Relaxed crystal structures

Tm2ZnS4 (Pnma), relaxed in r2SCAN:
{"group": "Pnma", "cell": {"a": 13.311, "b": 7.748, "c": 6.253}, "sites": [["Tm", "4a", 0, 0, 0], ["Tm", "4c", 0.2345, 0.25, 0.4962], ["Zn", "4c", 0.4084, 0.25, 0.912], ["S", "4c", 0.0707, 0.25, 0.7442], ["S", "4c", 0.4099, 0.25, 0.2761], ["S", "8d", 0.1681, 0.5121, 0.2436]]}

Na2ZnSnS4 (Pc), relaxed in r2SCAN:
{"group": "Pc", "cell": {"a": 6.554, "b": 6.791, "c": 11.165, "beta": 126.15}, "sites": [["Na", "2a", 0, 0.1786, 0], ["Na", "2a", 0.2636, 0.3227, 0.76], ["Zn", "2a", 0.7387, 0.3132, 0.2546], ["Sn", "2a", 0.4892, 0.1827, 0.5071], ["S", "2a", 0.0987, 0.212, 0.4813], ["S", "2a", 0.4075, 0.2933, 0.2789], ["S", "2a", 0.6111, 0.1585, 0.0343], ["S", "2a", 0.8117, 0.3545, 0.7285]]}
